Relaxed structures: R-3m KYS2(10-14) on F-43m SiGe(110)

2 cells of KYS2(10-14) on 3 of SiGe(110), with [1-210] along [1-10]; the film is strained by −2.9% and −3.9% in the plane and +1.5% along its normal. The learned potential PET-MAD placed the film on the substrate, for up to three pairs of terminations. DFT then relaxed up to 6 Å on each side of the interface, with the rest of the substrate held and the rest of the film rigid, and the same atoms of each slab alone.

The interface (36 Ge, 6 H, 14 K, 28 S, 36 Si and 14 Y atoms), relaxed in r2SCAN+rVV10:
134
Lattice="3.9106 0 0 0 16.5915 0 0 0 57.6" pbc="T T F"
H 0.014 0.519 6.888
H 1.962 3.64 6.858
H 0.014 6.05 6.888
H 1.962 9.171 6.858
H 0.014 11.581 6.888
H 1.962 14.701 6.858
Si 0.007 1.399 8.096
Ge 1.963 2.748 8.111
Si 0.007 6.929 8.096
Ge 1.963 8.278 8.111
Si 0.007 12.46 8.096
Ge 1.963 13.809 8.111
Ge 0.007 0.002 10.031
Si 1.961 4.153 10.03
Ge 0.007 5.533 10.031
Si 1.961 9.684 10.03
Ge 0.007 11.063 10.031
Si 1.961 15.214 10.03
Si 0.003 1.384 11.983
Ge 1.959 2.767 11.985
Si 0.003 6.914 11.983
Ge 1.959 8.297 11.985
Si 0.003 12.445 11.983
Ge 1.959 13.828 11.985
Ge 0 0 13.939
Si 1.955 4.148 13.939
Ge 0 5.53 13.939
Si 1.955 9.678 13.939
Ge 0 11.061 13.939
Si 1.955 15.209 13.939
Si 0 1.383 15.895
Ge 1.955 2.765 15.895
Si 0 6.913 15.895
Ge 1.955 8.296 15.895
Si 0 12.444 15.895
Ge 1.955 13.826 15.895
Ge 0 0 17.85
Si 1.955 4.148 17.85
Ge 0 5.53 17.85
Si 1.955 9.678 17.85
Ge 0 11.061 17.85
Si 1.955 15.209 17.85
Si 0 1.383 19.805
Ge 1.955 2.765 19.805
Si 0 6.913 19.805
Ge 1.955 8.296 19.805
Si 0 12.444 19.805
Ge 1.955 13.826 19.805
Ge 0 0 21.76
Si 1.955 4.148 21.76
Ge 0 5.53 21.76
Si 1.955 9.678 21.76
Ge 0 11.061 21.76
Si 1.955 15.209 21.76
Si 0 1.383 23.716
Ge 1.955 2.765 23.716
Si 0 6.913 23.716
Ge 1.955 8.296 23.716
Si 0 12.444 23.716
Ge 1.955 13.826 23.716
Ge 3.91 0.024 25.639
Ge 0 10.955 25.608
Si 1.955 15.276 25.588
Si 1.955 4.186 25.703
Ge 0 5.606 25.744
Si 1.955 9.585 25.778
Si 3.91 12.444 27.414
Ge 1.955 13.746 27.411
Si 0 1.355 27.594
Ge 1.955 2.71 27.606
Si 3.91 6.902 27.831
Ge 1.954 8.349 27.956
Si 1.958 15.458 28.956
Ge 0.003 0.026 29.599
Si 1.953 4.023 29.577
Ge 3.908 11.639 29.598
Ge 3.909 5.438 29.715
Si 1.952 10.28 29.708
S 1.951 2.749 31.446
K 3.906 8.046 31.612
S 1.95 10.301 32.076
Y 3.906 4.425 32.439
Y 3.904 12.301 32.476
K 3.894 0.079 32.692
S 1.948 14.126 32.791
S 1.95 6.157 33.012
S 3.904 3.729 35.127
S 3.903 12.024 35.229
K 1.948 9.627 35.277
Y 1.948 5.633 35.612
Y 1.948 13.886 35.55
K 1.948 1.51 35.741
S 3.903 15.771 35.796
S 3.904 7.441 35.898
S 1.948 5.498 38.365
S 1.948 13.794 38.365
K 3.903 3.206 38.575
Y 3.902 7.354 38.575
K 3.903 11.502 38.575
Y 3.902 15.65 38.575
S 1.946 0.916 38.788
S 1.946 9.212 38.788
S 3.903 7.303 41.346
S 3.903 15.599 41.346
Y 1.947 0.864 41.556
K 1.948 5.012 41.556
Y 1.947 9.159 41.556
K 1.948 13.307 41.556
S 3.902 2.721 41.769
S 3.902 11.017 41.769
S 1.948 0.813 44.328
S 1.948 9.109 44.328
Y 3.902 2.669 44.538
K 3.903 6.817 44.538
Y 3.902 10.965 44.538
K 3.903 15.113 44.538
S 1.946 4.527 44.751
S 1.946 12.822 44.751
S 3.903 2.623 47.317
S 3.903 10.919 47.317
K 1.949 0.364 47.547
Y 1.947 4.451 47.526
K 1.949 8.659 47.547
Y 1.947 12.747 47.526
S 3.902 6.346 47.627
S 3.902 14.642 47.627
S 1.949 4.516 50.294
Y 3.903 6.418 50.282
S 1.949 12.812 50.294
Y 3.903 14.713 50.282
S 1.949 8.143 50.719
S 1.949 16.439 50.719
K 3.907 2.194 50.758
K 3.907 10.49 50.758

The strained slab of R-3m KYS2(10-14) alone (14 K, 28 S and 14 Y atoms), relaxed in r2SCAN+rVV10:
56
Lattice="3.9106 0 0 0 16.5915 0 0 0 32" pbc="T T F"
S 1.945 1.898 6.831
K 3.901 7.84 6.795
S 1.945 10.193 6.83
K 3.901 16.137 6.807
Y 3.9 3.626 7.279
S 1.945 5.52 7.268
Y 3.9 11.921 7.279
S 1.945 13.814 7.268
S 3.9 3.686 9.926
S 3.9 11.981 9.926
K 1.945 1.373 10.022
Y 1.944 5.581 10.039
K 1.945 9.668 10.023
Y 1.944 13.876 10.039
S 3.9 7.407 10.24
S 3.9 15.703 10.239
S 1.945 5.5 12.813
S 1.945 13.796 12.813
K 3.9 3.208 13.023
Y 3.899 7.356 13.023
K 3.9 11.504 13.023
Y 3.899 15.652 13.023
S 1.943 0.918 13.236
S 1.943 9.213 13.236
S 3.9 7.305 15.794
S 3.9 15.601 15.794
Y 1.944 0.865 16.004
K 1.944 5.013 16.004
Y 1.944 9.161 16.004
K 1.944 13.309 16.004
S 3.899 2.723 16.218
S 3.899 11.019 16.218
S 1.945 0.815 18.776
S 1.945 9.11 18.776
Y 3.899 2.671 18.986
K 3.9 6.819 18.986
Y 3.899 10.966 18.986
K 3.9 15.114 18.986
S 1.943 4.528 19.199
S 1.943 12.824 19.199
S 3.9 2.625 21.765
S 3.9 10.921 21.765
K 1.946 0.365 21.996
Y 1.944 4.452 21.975
K 1.946 8.661 21.996
Y 1.944 12.748 21.975
S 3.899 6.348 22.076
S 3.899 14.644 22.076
S 1.946 4.518 24.742
Y 3.9 6.419 24.731
S 1.946 12.814 24.742
Y 3.9 14.715 24.731
K 3.904 2.196 25.206
S 1.946 8.145 25.168
K 3.904 10.492 25.206
S 1.946 16.441 25.168
